Relaxed structures from a DFT study of Sb on Ti's site in TiSi2 (Fddd)

They can include metastable forms and reference structures, such as a clean host or a free molecule. Learned potentials proposed many of the starting structures, and made any amorphous part.

A periodic cell (SbSi64Ti31), relaxed in PBEsol:
96
Lattice="0 8.1787 -8.4994 0 -8.1787 -8.4994 -9.5211 8.1787 0" pbc="T T T"
Si -1.191 -0.666 -14.876
Ti -1.191 2.046 -14.876
Si -3.586 3.387 -14.879
Si -5.931 4.82 -14.879
Ti -8.337 6.151 -14.879
Si -8.317 8.885 -14.879
Si -2.392 1.347 -12.779
Si -4.766 2.761 -12.769
Ti -7.146 4.091 -12.751
Ti -2.394 4.084 -12.765
Si -4.766 5.421 -12.752
Si -7.138 6.851 -12.752
Ti -9.51 8.188 -12.765
Si -7.137 9.511 -12.769
Si -9.511 10.925 -12.779
Si -2.378 -1.326 -12.741
Ti -4.757 -0.004 -12.744
Si -9.511 5.431 -12.748
Si -1.208 0.723 -10.675
Ti -3.58 2.036 -10.669
Si -1.174 3.37 -10.674
Ti -8.324 10.236 -10.669
Si -1.21 -4.809 -10.578
Ti -1.187 -2.042 -10.626
Si -3.564 -0.705 -10.62
Si -5.952 0.691 -10.626
Ti -8.323 2.035 -10.583
Si -5.951 3.365 -10.626
Si -8.331 4.793 -10.613
Si -3.572 4.791 -10.639
Ti -5.952 6.136 -10.626
Ti -1.195 6.135 -10.626
Si -8.332 7.481 -10.639
Si -3.572 7.478 -10.613
Si -5.952 8.906 -10.626
Si -8.34 12.977 -10.62
Si -2.43 2.857 -8.647
Si -9.473 9.415 -8.647
Si -2.393 -5.432 -8.473
Ti -4.757 -4.081 -8.509
Si -2.377 -2.76 -8.511
Si -4.76 -1.335 -8.507
Ti -7.147 -0.004 -8.509
Ti -2.358 0.009 -8.5
Si -9.511 1.347 -8.473
Si -4.769 1.359 -8.535
Si -7.137 2.761 -8.483
Ti -9.51 4.084 -8.487
Ti -4.756 4.089 -8.501
Ti -0.024 4.084 -8.5
Si -7.137 5.421 -8.501
Si -2.392 5.426 -8.504
Si -9.511 6.845 -8.504
Si -4.766 6.85 -8.501
Si -0.005 6.852 -8.511
Ti -7.148 8.182 -8.5
Ti -2.394 8.188 -8.487
Si -4.767 9.51 -8.483
Si -7.134 10.913 -8.535
Si -7.144 13.607 -8.507
Si -1.191 -3.42 -6.377
Ti -3.566 -2.058 -6.379
Si -1.191 -0.936 -6.377
Si -5.972 -0.728 -6.379
Si -3.731 0.586 -6.426
Ti -5.924 2.046 -6.377
Sb -1.191 2.046 -6.364
Si -8.317 3.387 -6.373
Si -5.971 4.82 -6.374
Si -1.191 5.028 -6.376
Ti -8.337 6.12 -6.374
Ti -3.566 6.151 -6.374
Si -5.932 7.451 -6.374
Si -3.586 8.885 -6.373
Ti -5.98 10.225 -6.376
Si -8.173 11.685 -6.425
Si -3.729 3.506 -6.328
Si -8.174 8.765 -6.328
Ti -4.757 0.002 -4.252
Ti -0.025 0.009 -4.254
Ti -2.358 4.084 -4.253
Si -0.005 -2.759 -4.242
Si -2.393 -1.338 -4.249
Si -4.769 2.734 -4.218
Ti -7.146 4.097 -4.245
Si -4.76 5.428 -4.247
Si -7.144 6.843 -4.247
Si -7.134 9.537 -4.218
Si -2.438 1.227 -4.101
Si -9.465 11.045 -4.102
Si -1.173 0.722 -2.078
Ti -3.58 2.058 -2.083
Si -5.952 3.402 -2.127
Si -3.564 4.799 -2.133
Ti -5.952 6.136 -2.127
Si -8.34 7.473 -2.133
